Relaxed structures from a DFT study of these cases:
- interstitial Cl in ZrN (Fm-3m); Cl takes a site of N and pushes that atom out
- a neutral N vacancy in ZrN (Fm-3m)
- Cl trapped at a vacancy of N in ZrN (Fm-3m)
- a neutral Zr vacancy in ZrN (Fm-3m)
- Cl trapped at a vacancy of Zr in ZrN (Fm-3m)
- Cl migration by the interstitial mechanism in ZrN (Fm-3m); at rest Cl takes a site of N and pushes that atom out

They can include metastable forms, forms that only their symmetry keeps from distorting, and reference structures, such as a clean host or a free molecule. Many lattices were held, and may come from another functional. Learned potentials proposed many of the starting structures, and made any amorphous part.

A supercell (1 Cl, 64 N and 64 Zr atoms), relaxed in r2SCAN:
129
Lattice="0 9.1772 9.1772 9.1772 0 9.1772 9.1772 9.1772 0" pbc="T T T"
N 4.597 4.566 2.293
Zr 6.894 4.607 2.292
Zr 4.602 6.896 2.295
N 6.88 6.884 2.294
Zr 9.159 6.872 2.297
Zr 6.866 9.161 2.3
N 9.199 9.169 2.297
Cl 2.08 2.508 2.508
N 4.597 2.292 4.567
Zr 6.894 2.292 4.608
Zr 0.007 4.575 4.576
N 2.292 4.6 4.601
Zr 4.571 4.588 4.588
N 6.883 4.59 4.591
Zr 9.177 4.59 4.59
N 4.593 6.889 4.59
Zr 6.889 6.881 4.597
N 9.176 6.886 4.588
Zr 11.475 6.871 4.608
N 6.876 9.166 4.588
Zr 9.175 9.196 4.589
N 11.471 9.164 4.567
Zr 13.765 9.176 4.626
N 9.167 11.476 4.604
Zr 11.495 11.444 4.891
Zr 4.602 2.295 6.897
N 6.88 2.293 6.885
Zr 9.158 2.296 6.873
N 4.593 4.589 6.89
Zr 6.889 4.597 6.882
N 9.176 4.587 6.887
Zr 11.475 4.607 6.872
N 2.29 6.873 6.873
Zr 4.598 6.876 6.876
N 6.884 6.88 6.88
Zr 9.17 6.878 6.878
N 11.471 6.886 6.887
Zr 13.774 6.889 6.889
N 4.595 9.171 6.885
Zr 6.891 9.172 6.874
N 9.177 9.171 6.888
Zr 11.47 9.166 6.9
N 13.773 9.172 6.907
Zr 16.055 9.168 6.886
N 6.893 11.476 6.873
Zr 9.174 11.47 6.902
N 9.18 13.763 6.884
Zr 11.468 13.771 6.898
N 11.476 11.472 7.02
N 2.108 8.99 8.991
N 4.781 11.656 8.988
Zr 6.866 2.3 9.162
N 9.199 2.296 9.169
N 6.876 4.587 9.167
Zr 9.175 4.589 9.197
N 11.472 4.566 9.165
Zr 13.764 4.625 9.177
N 4.595 6.884 9.171
Zr 6.891 6.873 9.173
N 9.177 6.888 9.171
Zr 11.47 6.899 9.167
N 13.773 6.906 9.173
Zr 16.055 6.886 9.169
Zr 4.593 9.171 9.172
N 6.875 9.172 9.173
Zr 9.189 9.178 9.179
N 11.48 9.194 9.194
Zr 13.766 9.179 9.18
N 16.035 9.172 9.173
Zr 18.314 9.181 9.182
Zr 6.924 11.475 9.153
N 9.185 11.473 9.195
Zr 11.454 11.483 9.178
N 13.749 11.467 9.191
Zr 13.769 13.75 9.179
N 6.897 13.78 9.172
Zr 9.183 13.759 9.181
N 11.475 13.761 9.197
N 9.167 16.046 9.171
Zr 11.472 16.026 9.155
N 3.44 10.334 10.335
Zr 11.495 4.891 11.445
Zr 18.048 11.444 11.445
N 9.166 4.604 11.476
N 6.893 6.872 11.477
Zr 9.174 6.902 11.471
N 11.475 7.02 11.473
Zr 6.924 9.152 11.476
N 9.185 9.195 11.474
Zr 11.454 9.177 11.484
N 13.749 9.19 11.468
Zr 4.726 11.457 11.459
N 6.903 11.466 11.466
Zr 9.171 11.484 11.485
N 11.468 11.477 11.478
Zr 13.768 11.487 11.488
N 15.926 11.466 11.466
N 9.177 13.768 11.473
Zr 11.46 13.767 11.487
N 13.748 13.762 11.468
Zr 16.043 13.772 11.469
N 11.475 16.035 11.469
Zr 13.785 16.021 11.473
Zr 11.491 18.22 11.45
N 4.781 8.987 11.656
N 9.18 6.883 13.764
Zr 11.468 6.897 13.772
N 6.897 9.171 13.78
Zr 9.183 9.18 13.759
N 11.475 9.196 13.762
Zr 13.769 9.178 13.75
N 9.177 11.472 13.769
Zr 11.46 11.486 13.768
N 13.748 11.467 13.763
Zr 16.044 11.469 13.772
N 11.463 13.765 13.766
Zr 13.762 13.758 13.759
N 16.061 13.764 13.764
N 13.772 16.05 13.778
Zr 16.069 16.052 13.777
N 9.167 9.171 16.047
Zr 11.472 9.155 16.026
N 11.475 11.468 16.036
Zr 13.785 11.472 16.021
N 13.772 13.777 16.051
Zr 16.069 13.776 16.053
N 16.056 16.063 16.064
Zr 18.339 16.052 16.053
Zr 11.49 11.449 18.22

A supercell (1 Cl, 63 N and 64 Zr atoms), relaxed in r2SCAN:
128
Lattice="0 9.1772 9.1772 9.1772 0 9.1772 9.1772 9.1772 0" pbc="T T T"
Zr 0.003 0.003 0.004
Zr 4.585 4.585 0.004
Cl 2.294 2.294 2.294
N 4.59 4.59 2.293
Zr 6.884 4.604 2.292
Zr 4.604 6.885 2.292
N 6.882 6.882 2.294
Zr 9.161 6.88 2.297
Zr 6.88 9.161 2.297
N 9.175 9.175 2.295
Zr 4.585 0.004 4.585
N 4.59 2.293 4.59
Zr 6.884 2.291 4.604
Zr 0.004 4.585 4.585
N 2.293 4.59 4.59
Zr 4.585 4.585 4.585
N 6.889 4.59 4.59
Zr 2.291 6.885 4.604
N 4.59 6.889 4.59
Zr 6.884 6.884 4.596
N 9.174 6.879 4.591
Zr 11.47 6.873 4.602
N 6.879 9.174 4.591
Zr 9.18 9.18 4.584
N 11.471 9.173 4.593
Zr 6.873 11.469 4.602
N 9.173 11.471 4.593
Zr 11.475 11.476 4.815
Zr 4.604 2.291 6.885
N 6.882 2.294 6.883
Zr 9.161 2.296 6.881
Zr 2.291 4.604 6.885
N 4.59 4.59 6.89
Zr 6.884 4.595 6.884
N 9.174 4.591 6.88
Zr 11.469 4.602 6.873
N 2.294 6.882 6.883
Zr 4.595 6.884 6.884
N 6.882 6.883 6.883
Zr 9.17 6.88 6.881
N 11.471 6.882 6.883
Zr 2.296 9.161 6.881
N 4.591 9.174 6.88
Zr 6.88 9.17 6.881
N 9.175 9.175 6.883
Zr 11.473 9.163 6.892
N 13.768 9.174 6.886
Zr 4.602 11.47 6.873
N 6.882 11.471 6.883
Zr 9.163 11.473 6.892
N 9.174 13.768 6.886
N 11.472 11.472 6.963
Zr 6.88 2.296 9.161
N 9.175 2.295 9.175
N 6.879 4.591 9.175
Zr 9.18 4.584 9.18
N 11.471 4.592 9.173
Zr 2.296 6.88 9.162
N 4.591 6.879 9.175
Zr 6.88 6.881 9.171
N 9.175 6.883 9.175
Zr 11.473 6.892 9.164
N 13.768 6.886 9.174
N 2.295 9.174 9.175
Zr 4.584 9.18 9.18
N 6.883 9.175 9.175
Zr 9.18 9.18 9.181
N 11.474 9.181 9.182
Zr 13.763 9.179 9.179
N 16.053 9.175 9.175
N 4.592 11.471 9.173
Zr 6.891 11.473 9.164
N 9.181 11.474 9.182
Zr 11.467 11.467 9.163
N 13.761 11.471 9.182
N 6.886 13.768 9.174
Zr 9.179 13.763 9.179
N 11.471 13.761 9.182
Zr 13.763 13.763 9.18
N 9.175 16.053 9.175
Zr 6.873 4.602 11.47
N 9.173 4.592 11.471
Zr 11.475 4.814 11.475
Zr 4.602 6.873 11.47
N 6.882 6.883 11.471
Zr 9.163 6.891 11.473
N 11.472 6.963 11.473
N 4.592 9.172 11.471
Zr 6.892 9.163 11.473
N 9.181 9.181 11.475
Zr 11.467 9.162 11.467
N 13.76 9.181 11.471
Zr 4.815 11.476 11.476
N 6.963 11.472 11.473
Zr 9.162 11.467 11.467
N 11.471 11.471 11.472
Zr 13.779 11.475 11.476
N 15.979 11.47 11.47
Zr 18.127 11.467 11.467
N 9.181 13.761 11.471
Zr 11.475 13.78 11.476
N 13.761 13.761 11.468
N 11.47 15.979 11.47
Zr 11.467 18.128 11.467
N 9.174 6.886 13.768
N 6.885 9.174 13.768
Zr 9.178 9.179 13.763
N 11.471 9.181 13.761
Zr 13.763 9.179 13.764
N 9.181 11.471 13.761
Zr 11.475 11.475 13.78
N 13.761 11.468 13.761
Zr 9.179 13.763 13.764
N 11.468 13.761 13.761
Zr 13.762 13.762 13.762
N 16.059 13.767 13.768
N 13.767 16.059 13.768
Zr 16.062 16.062 13.772
N 11.47 11.47 15.98
N 9.175 9.175 16.053
N 13.767 13.767 16.059
Zr 16.062 13.772 16.062
Zr 13.772 16.062 16.062
N 16.059 16.059 16.06
Zr 18.347 16.058 16.058
Zr 16.058 18.347 16.058
Zr 11.467 11.467 18.128
Zr 16.058 16.058 18.347

A supercell (1 Cl, 64 N and 63 Zr atoms), relaxed in r2SCAN:
128
Lattice="0 9.1772 9.1772 9.1772 0 9.1772 9.1772 9.1772 0" pbc="T T T"
Zr 2.273 0.017 2.274
N 2.293 2.299 2.293
Zr 2.294 4.588 2.294
N 4.594 4.592 2.289
N 6.891 6.892 2.283
N 9.176 9.239 2.555
N 9.175 6.883 4.546
Zr 4.587 0.004 4.588
N 4.589 2.293 4.59
N 2.288 4.592 4.596
Zr 4.586 4.588 4.588
N 6.889 4.593 4.584
N 4.588 6.892 4.59
Zr 6.896 6.888 4.577
Zr 11.456 6.888 4.584
N 6.881 9.178 4.58
N 11.473 9.178 4.577
Zr 6.885 11.472 4.595
N 9.176 11.479 4.585
Zr 11.467 11.47 4.592
Zr 9.176 13.769 4.595
Zr 9.18 9.182 4.679
Zr 6.905 0.018 6.905
N 6.881 2.3 6.882
Zr 9.177 2.257 6.919
N 4.583 4.593 6.89
Zr 6.881 4.583 6.882
N 9.174 4.573 6.884
Zr 11.47 4.589 6.883
N 2.282 6.892 6.893
Zr 4.577 6.888 6.897
N 6.88 6.874 6.882
Zr 9.182 6.863 6.886
N 11.475 6.876 6.88
Zr 13.771 6.884 6.897
N 9.175 9.144 6.924
N 4.58 9.178 6.883
Zr 6.874 9.172 6.875
Zr 11.478 9.167 6.874
N 13.777 9.18 6.882
Zr 9.176 11.433 6.885
Zr 4.594 11.472 6.886
N 6.882 11.469 6.883
N 11.471 11.467 6.88
Zr 13.76 11.473 6.886
Zr 6.901 13.765 6.901
N 9.175 13.762 6.866
Zr 11.453 13.766 6.901
Zr 9.177 16.177 7.011
Zr 11.43 2.255 9.176
N 9.177 2.423 9.178
N 6.883 4.573 9.175
Zr 9.178 4.639 9.179
N 11.473 4.566 9.177
N 4.545 6.884 9.175
Zr 6.886 6.863 9.182
N 9.175 6.885 9.176
Zr 11.466 6.862 9.174
N 13.811 6.883 9.179
N 6.924 9.144 9.175
Zr 9.178 9.141 9.178
N 11.429 9.146 9.182
N 2.556 9.239 9.177
Zr 4.679 9.182 9.181
Zr 13.675 9.179 9.172
N 15.803 9.236 9.177
N 9.177 11.332 9.178
Zr 6.885 11.433 9.176
Zr 11.472 11.437 9.174
Zr 16.096 11.433 9.178
N 4.584 11.479 9.177
N 13.767 11.474 9.178
Zr 9.177 13.539 9.177
Zr 4.594 13.769 9.177
N 6.864 13.762 9.177
N 11.484 13.764 9.179
Zr 13.756 13.765 9.178
N 9.172 15.515 9.175
Zr 7.008 16.175 9.178
Zr 11.343 16.173 9.178
Cl 9.183 17.86 9.179
Zr 9.176 16.172 11.345
Zr 9.176 2.255 11.431
N 9.181 9.147 11.429
Zr 6.882 4.59 11.471
N 9.176 4.567 11.474
Zr 4.583 6.887 11.457
N 6.879 6.876 11.476
Zr 9.174 6.862 11.467
N 11.472 6.875 11.473
Zr 13.773 6.887 11.459
N 4.576 9.178 11.473
Zr 6.873 9.168 11.479
Zr 11.479 9.161 11.48
N 13.772 9.18 11.471
Zr 16.081 9.193 11.451
Zr 9.173 11.438 11.473
Zr 4.591 11.47 11.468
N 6.88 11.467 11.472
N 11.471 11.463 11.472
Zr 13.764 11.473 11.469
N 16.06 11.478 11.472
Zr 6.9 13.765 11.455
N 9.178 13.763 11.485
Zr 11.453 13.77 11.453
N 13.757 13.768 11.467
N 11.463 16.071 11.464
Zr 9.171 9.179 13.676
Zr 6.897 6.885 13.772
N 9.178 6.883 13.812
Zr 11.458 6.887 13.773
N 6.88 9.18 13.777
N 11.47 9.18 13.773
Zr 13.765 9.18 13.766
Zr 6.885 11.473 13.761
N 9.177 11.474 13.768
Zr 11.468 11.472 13.764
N 13.765 11.468 13.766
Zr 9.177 13.765 13.757
N 11.466 13.768 13.757
Zr 13.766 13.768 13.767
N 16.063 13.766 13.772
N 13.765 16.067 13.766
N 9.175 9.237 15.802
Zr 11.45 9.194 16.081
N 11.471 11.477 16.061
N 13.771 13.767 16.064
N 16.067 16.071 16.069

A supercell (1 Cl, 64 N and 63 Zr atoms), relaxed in r2SCAN:
128
Lattice="0 9.1772 9.1772 9.1772 0 9.1772 9.1772 9.1772 0" pbc="T T T"
Zr 4.585 4.586 0.005
Zr 6.977 6.978 0.025
N 2.287 2.288 2.288
N 4.589 4.59 2.288
N 6.889 6.889 2.295
N 9.181 9.182 2.432
Zr 4.585 0.005 4.586
N 4.589 2.289 4.59
Zr 0.004 4.586 4.586
N 2.288 4.59 4.59
Zr 4.581 4.581 4.581
N 6.889 4.588 4.588
N 4.588 6.889 4.588
Zr 6.887 6.888 4.578
N 9.177 6.884 4.577
Zr 11.472 6.884 4.594
N 6.884 9.177 4.577
Zr 9.182 9.183 4.647
N 11.471 9.175 4.568
Zr 6.884 11.473 4.594
N 9.175 11.471 4.569
Zr 11.466 11.467 4.585
N 6.889 2.295 6.889
N 4.588 4.588 6.889
Zr 6.887 4.578 6.887
N 9.177 4.577 6.884
Zr 11.472 4.594 6.884
N 2.294 6.889 6.889
Zr 4.577 6.888 6.887
N 6.881 6.882 6.882
Zr 9.183 6.87 6.87
N 11.477 6.88 6.88
Zr 13.779 6.899 6.898
N 4.577 9.177 6.884
Zr 6.869 9.184 6.87
N 9.161 9.162 6.899
Zr 11.456 9.171 6.868
N 13.799 9.182 6.88
Zr 4.593 11.473 6.884
N 6.88 11.478 6.88
Zr 9.17 11.456 6.868
N 11.469 11.47 6.872
Zr 13.766 11.462 6.886
Zr 6.898 13.78 6.899
N 9.181 13.8 6.88
Zr 11.461 13.766 6.886
Zr 6.978 0.025 6.979
Zr 0.025 6.979 6.979
N 9.181 2.433 9.181
N 6.884 4.577 9.177
Zr 9.182 4.648 9.183
N 11.47 4.569 9.175
N 4.577 6.884 9.177
Zr 6.869 6.87 9.184
N 9.161 6.9 9.161
Zr 11.456 6.868 9.171
N 13.799 6.88 9.181
N 2.433 9.182 9.181
Zr 4.647 9.183 9.183
N 6.899 9.162 9.161
Zr 9.164 9.165 9.164
N 11.394 9.166 9.165
Zr 13.625 9.174 9.173
N 9.165 11.395 9.165
Zr 16.084 11.449 9.186
N 4.568 11.471 9.175
Zr 6.868 11.457 9.171
Zr 11.46 11.461 9.162
N 13.749 11.483 9.179
Zr 9.173 13.626 9.174
N 6.879 13.799 9.182
N 11.483 13.75 9.179
Zr 13.763 13.764 9.182
Zr 11.448 16.085 9.186
N 15.659 9.281 9.28
N 9.28 15.66 9.281
N 9.165 9.166 11.394
Zr 16.084 9.187 11.449
Zr 18.349 11.426 11.426
Zr 9.186 16.085 11.449
Zr 11.426 18.35 11.426
Zr 6.883 4.594 11.473
N 9.175 4.569 11.471
Zr 11.466 4.585 11.467
Zr 4.593 6.884 11.473
N 6.88 6.88 11.478
Zr 9.17 6.868 11.456
N 11.469 6.872 11.469
Zr 13.766 6.887 11.461
N 4.568 9.175 11.471
Zr 6.868 9.171 11.456
Zr 11.46 9.163 11.461
N 13.749 9.179 11.483
Zr 4.584 11.467 11.467
N 6.872 11.47 11.469
Zr 9.162 11.461 11.461
N 11.463 11.463 11.463
Zr 13.759 11.471 11.471
N 16.053 11.476 11.476
Zr 6.886 13.766 11.461
N 9.178 13.75 11.483
Zr 11.471 13.759 11.471
N 13.765 13.765 11.468
N 11.475 16.054 11.476
Zr 9.173 9.174 13.625
N 11.483 9.179 13.75
N 9.178 11.483 13.75
Zr 6.898 6.899 13.78
N 9.181 6.88 13.799
Zr 11.461 6.887 13.766
N 6.879 9.182 13.799
Zr 13.763 9.181 13.764
Zr 6.886 11.461 13.767
Zr 11.47 11.471 13.759
N 13.765 11.468 13.765
Zr 9.181 13.764 13.764
N 11.467 13.765 13.765
Zr 13.768 13.768 13.768
N 16.068 13.771 13.771
N 13.77 16.069 13.771
N 9.279 9.279 15.659
Zr 11.448 9.186 16.084
Zr 9.186 11.448 16.084
N 11.475 11.476 16.054
N 13.77 13.771 16.069
N 16.085 16.086 16.086
Cl 17.976 17.976 17.974
Zr 11.426 11.426 18.35
